Relaxed surfaces of TlGaI4 (P21/c)

Miller indices refer to the conventional cell with roughly a = 8.2 Å, b = 8.0 Å, c = 16.2 Å, beta = 95.5°. A slab's termination, or an adsorbate's site, needn't be the most stable one. Unless it was free, the lattice is the bulk crystal's, which may come from another functional.

A (001) slab (4 Ga, 16 I and 4 Tl atoms), relaxed in r2SCAN+rVV10:
24
Lattice="7.9428 0 0 0 7.7787 0 0 0 31.2177" pbc="T T F"
I 0.727 6.82 7.243
I 4.229 5.112 8.864
Ga 2.241 6.675 9.281
Tl 6.269 7.636 9.747
I 2.967 1.239 10.032
I 0.83 5.626 11.186
I 7.321 2.169 12.165
I 4.922 6.642 12.973
Ga 5.659 1.171 13.841
Tl 1.662 7.732 13.848
I 3.707 2.801 14.175
I 0.19 4.729 15.126
I 6.843 0.839 16.091
I 3.326 6.691 17.043
Tl 5.371 3.843 17.37
Ga 1.374 5.06 17.377
I 2.112 2.753 18.244
I 7.655 6.058 19.052
I 6.204 1.737 20.031
I 4.066 5.128 21.186
Tl 0.764 3.747 21.471
Ga 4.792 2.786 21.937
I 2.804 1.223 22.353
I 6.306 2.93 23.974

A (011) slab (8 Ga, 32 I and 8 Tl atoms), relaxed in r2SCAN+rVV10:
48
Lattice="7.9428 0 0 -1.8189 17.6405 0 0 0 28.5709" pbc="T T F"
I 3.291 10.966 7.2
I -0.088 8.616 7.949
I -0.329 12.691 8.502
Ga 1.248 10.65 8.694
I 3.151 2.554 9.057
I 7.441 4.726 9.133
I 3.806 6.856 9.402
I -0.855 16.736 9.537
Tl 5.296 10.239 9.874
Tl 6.331 1.611 10.228
I 3.954 13.923 10.291
Ga 5.758 5.849 10.724
Ga 2.326 0.862 10.79
I 1.922 10.439 11.18
Tl 0.64 14.022 11.55
Tl 1.75 5.463 11.885
I 6.911 7.728 12.016
I 2.372 17.371 12.144
I 5.023 4.065 12.444
I 0.892 2.082 12.557
Ga 4.649 13.73 12.751
I 6.222 11.715 12.971
I 5.914 15.854 13.447
I 3.449 7.703 14.211
I 2.675 13.367 14.359
I 0.21 5.216 15.124
I -0.098 9.356 15.6
Ga 1.475 7.341 15.82
I 7.051 1.348 16.014
I 1.101 17.006 16.127
I 3.752 3.7 16.427
I -0.787 13.343 16.555
Tl 4.374 15.607 16.686
Tl 5.484 7.049 17.021
I 4.201 10.631 17.39
Ga 5.617 2.568 17.781
Ga 0.366 15.221 17.847
Tl 1.611 1.819 18.343
I 2.169 7.148 18.28
Tl 0.828 10.831 18.697
I 6.979 4.335 19.034
I 2.318 14.215 19.169
I -1.317 16.344 19.438
I 4.792 0.876 19.513
Ga 4.875 10.421 19.877
I 6.453 8.379 20.068
I 6.212 12.455 20.622
I 2.833 10.104 21.371

A (010) slab (8 Ga, 32 I and 8 Tl atoms), relaxed in r2SCAN+rVV10:
48
Lattice="7.9428 0 0 -1.8189 15.8328 0 0 0 31.5724" pbc="T T F"
I 3.746 2.564 7.268
I 7.4 0.489 7.75
Ga 5.789 2.245 8.752
I 1.293 14.367 8.803
I 7.087 4.42 8.973
Tl 1.725 2.202 10.022
Tl 4.528 14.057 10.164
I -0.817 11.411 10.753
I 5.101 1.378 11.103
I 3.241 5.343 11.075
Ga 0.519 13.564 11.101
I -0.353 7.412 11.717
I -0.956 15.371 12.194
I 3.926 9.26 12.634
Ga 1.292 5.703 12.713
I 2.432 13.188 12.774
I 0.095 3.464 13.034
Tl 0.66 10.032 13.787
Tl 5.279 5.688 13.907
I 5.899 12.336 14.659
Ga 4.647 10.116 14.942
I 3.625 2.554 14.973
I 2.009 6.554 15.028
I 7.147 0.457 15.613
I 6.237 8.374 15.959
I 1.099 14.47 16.545
Ga 5.556 2.199 16.63
I 2.715 10.47 16.6
I 6.808 4.419 16.913
Tl 4.37 13.605 17.665
Tl 1.569 2.116 17.785
I -0.814 11.381 18.539
I 3.342 5.272 18.799
I 4.835 1.344 18.938
Ga 0.382 13.619 18.859
I -0.047 7.455 19.378
I -1.262 15.328 19.855
Ga 1.429 5.647 20.471
I 4.192 9.294 20.47
I 2.332 13.259 20.498
I 0.092 3.494 20.819
Tl 5.437 6.14 21.409
Tl 0.815 10.118 21.551
I 6.178 12.337 22.6
I 2.203 6.451 22.77
Ga 4.879 10.161 22.82
I 6.49 8.406 23.823
I 2.837 10.481 24.305

A (110) slab (8 Ga, 32 I and 8 Tl atoms), relaxed in r2SCAN+rVV10:
48
Lattice="11.1174 0 0 -1.2995 15.8839 0 0 0 25.6909" pbc="T T F"
I 0.305 9.342 7.147
I 9.989 3.108 8.286
I 4.409 11.845 8.252
I 7.098 15.021 8.515
Tl 0.869 6.256 8.898
I 4.039 7.842 8.904
Tl 6.615 2.345 9.022
Ga -0.504 10.314 9.364
I 8.103 10.694 9.412
I 3.124 15.691 9.517
Ga 4.999 13.948 9.552
I 3.448 3.819 9.696
I 0.678 12.521 9.931
Ga 4.538 5.977 10.605
Ga 10.263 2.477 10.765
I 7.065 5.614 10.802
I 0.964 0.703 10.989
I 0.181 8.586 11.178
Tl 3.34 10.395 11.314
Tl 8.751 13.654 11.325
I 8.122 1.613 11.902
I -0.12 4.614 11.969
I 5.357 13.349 12.044
I 3.42 6.56 12.824
I 6.398 9.324 12.867
I 4.461 2.535 13.647
I 9.938 11.27 13.722
I 1.696 14.27 13.789
Tl 1.067 2.23 14.366
Tl 6.478 5.489 14.377
I 9.637 7.298 14.513
I 8.854 15.181 14.702
I 2.753 10.27 14.889
Ga -0.446 13.406 14.925
Ga 5.28 9.907 15.086
I 9.14 3.362 15.76
I 6.369 12.065 15.995
Ga 4.819 1.936 16.139
I 6.694 0.193 16.174
I 1.715 5.19 16.279
Ga 10.322 5.57 16.327
Tl 3.203 13.539 16.669
I 5.779 8.042 16.787
Tl 8.949 9.628 16.793
I 2.72 0.863 17.176
I 5.409 4.039 17.438
I -0.172 12.776 17.405
I 9.513 6.542 18.544

A (012) slab (8 Ga, 32 I and 8 Tl atoms), relaxed in r2SCAN+rVV10 with the first 20 atoms held:
48
Lattice="7.9428 0 0 -1.8189 22.1971 0 0 0 25.3102" pbc="T T F"
Ga 5.644 7.787 10.649
I -0.23 14.948 10.826
I 5.942 21.893 10.793
I 2.806 19.166 10.857
I 0.68 3.643 11.036
Tl 5.369 12.192 11.149
Tl 1.664 6.986 11.486
I 4.909 5.577 11.716
I 6.852 9.184 12.433
I 2.125 11.987 12.562
I 3.999 15.662 12.748
I -0.728 18.465 12.877
I 1.215 22.072 13.594
Tl 4.46 20.663 13.824
Tl 0.755 15.457 14.161
I 7.263 1.809 14.274
I 0.182 5.756 14.517
I 3.318 8.483 14.453
I 6.353 12.701 14.484
Ga 0.479 19.862 14.661
I 3.836 21.056 7.231
I 0.97 1.732 7.298
I 3.037 5.253 7.993
Tl 6.238 3.976 8.623
I 7.304 7.24 8.74
Tl 0.691 20.92 8.812
I 0.108 11.289 8.919
I 3.362 13.891 8.942
I 6.392 18.201 8.852
Ga 2.24 3.073 9.063
Ga 4.745 20.054 9.404
I 3.709 9.153 9.686
I 4.14 1.671 10.091
Ga 1.392 13.008 10.312
Ga 4.731 14.641 14.999
I 3.803 3.781 15.219
I 2.415 18.496 15.624
Ga 1.379 7.595 15.906
Ga 5.703 2.379 16.247
I 2.762 13.758 16.368
I 6.016 16.361 16.391
Tl 5.433 6.729 16.498
I -0.268 9.448 16.459
I -1.18 20.409 16.57
Tl 1.705 1.476 16.688
I 4.905 0.199 17.317
I 6.973 3.72 18.012
I 2.288 6.594 18.079

A (100) slab (8 Ga, 32 I and 8 Tl atoms), relaxed in r2SCAN+rVV10:
48
Lattice="7.7787 0 0 0 15.937 0 0 0 29.0299" pbc="T T F"
I 1.088 3.47 6.971
I 2.801 11.438 6.971
I 1.328 7.492 7.486
I 2.562 15.46 7.486
Ga 1.325 1.485 8.56
Tl 3.623 5.238 8.641
Ga 2.564 9.454 8.56
Tl 0.267 13.206 8.641
I 6.733 0.761 9.256
I 4.935 8.729 9.256
I 2.766 2.232 10.576
I 6.599 4.923 10.625
I 1.124 10.201 10.576
I 5.069 12.892 10.625
I 2.663 6.301 11.715
I 1.226 14.269 11.715
Tl 7.665 1.982 12.517
Ga 4.978 5.512 12.527
Tl 4.004 9.951 12.517
Ga 6.69 13.481 12.527
I 5.988 7.411 13.919
I 5.68 15.379 13.919
I 4.679 3.444 14.004
I 6.989 11.412 14.004
I 0.789 4.525 15.026
I 3.1 12.493 15.026
I 2.099 0.558 15.111
I 1.791 8.526 15.111
Ga 1.088 2.456 16.503
Tl 3.775 5.986 16.513
Ga 2.801 10.425 16.503
Tl 0.114 13.955 16.513
I 6.553 1.668 17.315
I 5.115 9.636 17.315
I 2.71 3.045 18.405
I 1.179 11.014 18.405
I 6.655 5.736 18.454
I 5.013 13.705 18.454
I 2.843 7.208 19.774
I 1.046 15.176 19.774
Tl 7.512 2.731 20.388
Tl 4.156 10.699 20.388
Ga 5.214 6.483 20.47
Ga 6.454 14.452 20.47
I 5.217 0.477 21.544
I 6.451 8.445 21.544
I 4.977 4.499 22.059
I 6.691 12.467 22.059

A (11-1) slab (8 Ga, 32 I and 8 Tl atoms), relaxed in r2SCAN+rVV10:
48
Lattice="11.1174 0 0 4.3752 16.4024 0 0 0 26.8446" pbc="T T F"
I 4.139 6.143 7.078
I 9.949 1.285 8.021
Tl 6.603 0.972 8.969
I 3.4 2.482 9.088
Tl 3.021 8.705 9.109
Ga 4.454 4.788 9.224
I 12.906 13.941 9.62
I 6.969 4.524 9.71
I 6.217 8.815 10.161
I 8.9 14.958 10.183
Ga 10.269 1.575 10.529
I 10.179 10.914 10.456
Ga 10.766 13.365 10.906
I 10.941 3.976 11.02
I 3.282 6.097 11.147
I 5.398 16.4 11.337
I 8.164 0.989 11.926
I 2.812 10.431 12.073
I 6.5 12.441 12.079
Ga 5.365 10.163 12.189
I 9.561 7.471 12.478
Tl 14.442 14.026 12.859
Tl 6.391 5.711 12.982
I 4.476 2.718 13.375
I 11.016 13.684 13.469
Tl 9.102 10.691 13.862
Tl 1.051 2.377 13.986
I 5.932 8.931 14.367
Ga 10.127 6.239 14.655
I 8.993 3.961 14.766
I 12.681 5.971 14.772
I 7.329 15.414 14.918
I 10.095 0.003 15.507
I 12.21 10.306 15.698
I 4.552 12.427 15.824
Ga 4.727 3.037 15.938
Ga 5.223 14.827 16.315
I 5.314 5.488 16.389
I 6.593 1.445 16.661
I 9.275 7.588 16.683
I 8.524 11.879 17.135
I 2.587 2.461 17.224
Ga 11.038 11.614 17.621
Tl 12.472 7.697 17.736
I 12.093 13.921 17.757
Tl 8.889 15.43 17.876
I 5.544 15.117 18.824
I 11.354 10.26 19.767

A (101) slab (8 Ga, 32 I and 8 Tl atoms), relaxed in r2SCAN+rVV10 with the first 26 atoms held:
48
Lattice="7.7787 0 0 0 18.6003 0 0 0 30.7362" pbc="T T F"
I 5.981 6.45 11.661
I 1.797 7.982 12.314
Tl 7.709 1.016 12.787
Ga 2.8 10.298 12.787
I 5.027 14.211 13.108
I 4.685 2.855 13.395
I 1.221 15.837 13.507
I 5.111 9.98 13.848
I 0.795 4.361 13.961
I 1.137 11.605 14.247
Tl 3.819 6.2 14.569
Ga 6.69 15.518 14.568
I 5.687 17.834 15.042
I 2.092 0.766 15.694
Ga 1.089 3.082 16.168
Tl 3.959 12.4 16.167
I 6.642 6.995 16.489
I 6.983 14.239 16.775
I 2.668 8.621 16.888
I 6.558 2.764 17.229
I 3.094 15.745 17.342
I 2.752 4.389 17.628
Ga 4.978 8.302 17.949
Tl 0.07 17.584 17.949
I 5.981 10.618 18.422
I 1.797 12.151 19.075
I 1.278 0.307 7.313
Tl 4.621 1.087 8.474
I 2.338 15.161 8.987
Ga 1.317 17.449 9.412
I 3.216 4.001 9.599
I 7.134 2.858 9.948
I 6.689 17.16 10.292
I 3.1 11.588 10.585
I 2.858 0.03 11.145
Ga 5.217 4.098 11.192
Tl 0.28 13.431 11.306
Tl 7.498 5.17 19.431
Ga 2.562 14.503 19.544
I 4.921 18.571 19.591
I 4.679 7.012 20.151
I 1.09 1.44 20.444
I 0.645 15.742 20.789
I 4.563 14.599 21.137
Ga 6.462 1.151 21.325
I 5.441 3.439 21.749
Tl 3.158 17.513 22.262
I 6.501 18.293 23.423

A (104) slab (16 Ga, 64 I and 16 Tl atoms), relaxed in r2SCAN+rVV10 with the first 58 atoms held:
96
Lattice="7.7787 0 0 0 37.1346 0 0 0 32.6712" pbc="T T F"
I 6.642 6.472 11.76
I 5.027 25.039 11.76
Tl 7.709 36.576 11.925
Ga 4.978 8.364 12.27
Ga 6.69 26.931 12.27
Ga 1.089 3.019 13.629
Ga 2.8 21.586 13.629
Tl 3.819 11.941 13.973
Tl 0.07 30.509 13.973
I 2.752 4.911 14.138
I 1.137 23.478 14.138
I 2.092 0.82 14.497
I 0.795 10.069 14.468
I 1.797 19.387 14.497
I 3.094 28.636 14.468
I 2.668 15.236 14.593
I 1.221 33.803 14.593
I 6.558 3.331 14.691
I 5.111 21.899 14.691
I 4.685 8.498 14.816
I 5.981 17.747 14.787
I 6.983 27.065 14.816
I 5.687 36.314 14.787
I 6.642 13.656 15.147
I 5.027 32.224 15.147
Tl 7.709 6.626 15.312
Tl 3.959 25.193 15.312
Ga 4.978 15.549 15.656
Ga 6.69 34.116 15.656
Ga 1.089 10.203 17.015
Ga 2.8 28.771 17.015
Tl 0.07 0.559 17.36
Tl 3.819 19.126 17.36
I 2.752 12.096 17.524
I 1.137 30.663 17.524
I 2.092 8.005 17.884
I 0.795 17.254 17.855
I 1.797 26.572 17.884
I 3.094 35.821 17.855
I 1.221 3.853 17.98
I 2.668 22.421 17.98
I 6.558 10.516 18.078
I 5.111 29.083 18.078
I 5.687 6.365 18.174
I 4.685 15.683 18.203
I 5.981 24.932 18.174
I 6.983 34.25 18.203
I 5.027 2.274 18.533
I 6.642 20.841 18.533
Tl 7.709 13.81 18.698
Tl 3.959 32.378 18.698
Ga 6.69 4.166 19.043
Ga 4.978 22.733 19.043
Ga 1.089 17.388 20.402
Ga 2.8 35.955 20.402
Tl 0.07 7.744 20.746
I 1.137 0.713 20.911
I 2.752 19.28 20.911
I 3.245 0.185 7.491
I 1.241 33.063 7.688
I 5.737 3.54 7.977
Tl 4.667 34.279 8.272
I 7.176 36.71 8.441
Ga 5.2 1.194 8.788
Ga 1.257 32.937 10.243
Tl 3.897 4.626 10.821
I 2.824 34.864 11.042
I 0.783 2.88 11.074
I 2.734 7.919 11.132
I 3.095 21.512 11.072
Tl 7.773 23.145 11.059
I 1.124 26.332 11.09
I 2.234 30.779 11.115
I 6.633 33.286 11.144
I 4.68 1.219 11.32
I 5.885 10.596 11.41
I 5.863 29.159 11.367
I 1.916 15.16 21.304
I 1.894 33.724 21.261
I 3.098 5.966 21.351
I 1.146 11.033 21.527
I 5.045 36.401 21.539
I 6.996 4.305 21.597
I 4.955 9.455 21.63
I 5.544 13.54 21.557
I 6.655 17.987 21.582
Tl 0.006 21.174 21.612
I 4.684 22.807 21.6
Tl 3.881 2.559 21.851
Ga 6.522 11.382 22.428
Ga 2.579 5.991 23.883
I 0.602 7.61 24.231
Tl 3.112 10.04 24.399
I 2.042 3.645 24.694
I 6.538 11.256 24.983
I 4.533 7 25.181

A (111) slab (12 Ga, 48 I and 12 Tl atoms), relaxed in r2SCAN+rVV10 with the first 48 atoms held:
72
Lattice="11.1174 0 0 4.1432 17.2433 0 0 0 32.8764" pbc="T T F"
I 6.201 13.273 11.681
Tl 4.303 0.644 11.893
Tl 6.276 9.226 11.984
I 0.862 0.111 12.295
I 6.421 3.423 12.268
I 8.85 6.659 12.303
Ga 4.563 5.17 12.569
I 9.464 10.785 12.761
I 2.42 3.96 13.284
I 9.809 14.831 13.347
I 12.46 8.089 13.787
Ga 9.918 8.47 13.776
Ga 5.11 13.176 13.998
I 13.686 13.557 13.987
I 5.22 6.815 14.427
I 8.465 0.443 14.49
I 5.565 10.861 15.013
Ga 10.466 16.476 15.205
I 4.465 0.979 15.505
I 10.023 4.292 15.479
I 6.178 14.987 15.471
Tl 8.752 12.42 15.789
Tl 6.583 3.758 15.881
I 8.828 8.373 16.092
I 11.876 11.072 16.784
Tl 14.121 15.686 16.995
Tl 11.951 7.025 17.087
I 0.978 1.222 17.371
I 3.408 4.458 17.406
I 10.68 15.153 17.398
Ga 10.237 2.969 17.672
I 4.021 8.584 17.864
I 8.095 1.759 18.386
I 4.366 12.629 18.45
I 7.017 5.887 18.89
Ga 4.476 6.269 18.879
Ga 10.785 10.974 19.101
I 8.243 11.356 19.089
I 10.895 4.614 19.53
I 7.165 15.484 19.593
I 11.24 8.66 20.116
Ga 5.023 14.274 20.308
I 4.58 2.091 20.582
I 11.853 12.785 20.573
I 14.283 16.021 20.608
Tl 3.309 10.218 20.892
Tl 1.14 1.557 20.984
I 3.385 6.172 21.195
I 3.154 12.599 7.583
I 13.123 8.537 7.842
I 15.136 16.849 8.308
I 6.045 9.779 8.527
Ga 3.553 10.339 8.751
I 2.818 2.426 9.332
Ga 0.592 1.338 10.039
I 9.977 3.187 10.356
I 4.367 6.491 10.404
Tl 14.269 14.264 10.52
Tl 12.079 5.99 10.79
I 2.997 10.666 11.25
I 6.589 8.779 21.626
Tl 8.625 13.455 22.087
Tl 6.435 5.18 22.356
I 5.219 12.954 22.472
I 10.726 16.258 22.52
Ga 4.851 0.864 22.838
I 6.768 17.019 23.544
Ga 6.033 9.105 24.125
I 3.541 9.666 24.349
I 5.567 2.596 24.568
I 7.58 10.907 25.034
I 6.432 6.846 25.293

A (10-2) slab (8 Ga, 32 I and 8 Tl atoms), relaxed in r2SCAN+rVV10:
48
Lattice="7.7787 0 0 0 21.179 0 0 0 26.736" pbc="T T F"
Tl 4.115 8.225 7.753
Tl 7.553 18.814 7.753
I 1.506 10.367 8.28
I 2.383 20.957 8.28
I 6.767 6.267 8.557
I 4.901 16.856 8.557
I 4.921 2.646 9.613
I 6.747 13.236 9.613
I 2.763 6.189 9.965
I 1.127 16.779 9.965
Ga 5.11 5.116 10.143
Ga 6.558 15.706 10.143
Ga 1.335 0.166 10.592
I 4.926 9.678 10.599
Ga 2.555 10.756 10.592
I 6.742 20.268 10.599
I 0.99 2.613 11.176
I 2.9 13.202 11.176
I 0.997 9.652 12.314
I 2.893 20.242 12.314
I 5.965 5.446 12.544
I 5.703 16.035 12.544
Tl 3.927 2.544 13.049
Tl 7.741 13.134 13.049
Tl 3.851 8.084 13.687
Tl 0.038 18.674 13.687
I 1.813 5.182 14.192
I 2.076 15.772 14.192
I 6.782 0.976 14.422
I 4.886 11.565 14.422
I 6.789 8.015 15.56
I 4.879 18.605 15.56
I 2.853 0.95 16.137
Ga 6.444 10.462 16.144
I 1.037 11.54 16.137
Ga 5.224 21.051 16.144
Ga 2.669 5.512 16.593
Ga 1.221 16.102 16.593
I 5.016 4.439 16.771
I 6.652 15.029 16.771
I 2.858 7.982 17.123
I 1.031 18.572 17.123
I 1.012 4.362 18.179
I 2.878 14.951 18.179
I 6.273 0.261 18.456
I 5.395 10.85 18.456
Tl 3.664 2.403 18.983
Tl 0.225 12.993 18.983

A (10-1) slab (8 Ga, 32 I and 8 Tl atoms), relaxed in r2SCAN+rVV10 with the first 24 atoms held:
48
Lattice="7.7787 0 0 0 16.9759 0 0 0 31.4173" pbc="T T F"
I 6.642 3.336 12.698
I 3.094 10.813 12.776
I 5.687 13.907 13.049
Ga 2.8 8.282 13.091
Tl 7.709 16.781 13.105
I 5.111 7.244 13.479
I 2.668 4.001 14.234
Ga 4.978 2.963 14.622
Tl 0.07 11.44 14.608
I 2.092 14.314 14.664
I 4.685 0.433 14.938
I 1.137 7.909 15.015
I 5.027 10.392 16.402
I 0.795 0.892 16.48
I 5.981 3.987 16.753
Tl 3.959 6.86 16.809
Ga 1.089 15.337 16.795
I 6.558 14.299 17.183
I 1.221 11.056 17.938
Tl 3.819 1.52 18.312
Ga 6.69 10.019 18.326
I 1.797 4.393 18.368
I 6.983 7.488 18.642
I 2.752 14.964 18.719
I 2.572 0.157 7.331
Tl 7.738 14.868 7.62
I 1.16 3.834 8.874
I 5.042 13.361 8.998
Ga 1.407 1.333 9.286
I 6.773 0.41 9.568
I 1.188 13.905 10.506
Ga 6.645 12.81 10.929
I 1.721 7.212 11.012
Tl 3.776 4.595 11.095
I 6.943 10.328 11.242
I 2.825 0.911 11.38
I 6.715 0.413 20.037
I 3.053 7.972 20.175
Tl 7.665 13.706 20.323
I 5.61 11.089 20.405
Ga 2.755 5.491 20.488
I 5.077 4.395 20.911
I 2.883 0.915 21.849
Ga 5.297 16.968 22.132
I 1.152 4.939 22.419
I 5.049 14.466 22.543
Tl 3.848 3.433 23.797
I 6.461 1.168 24.086
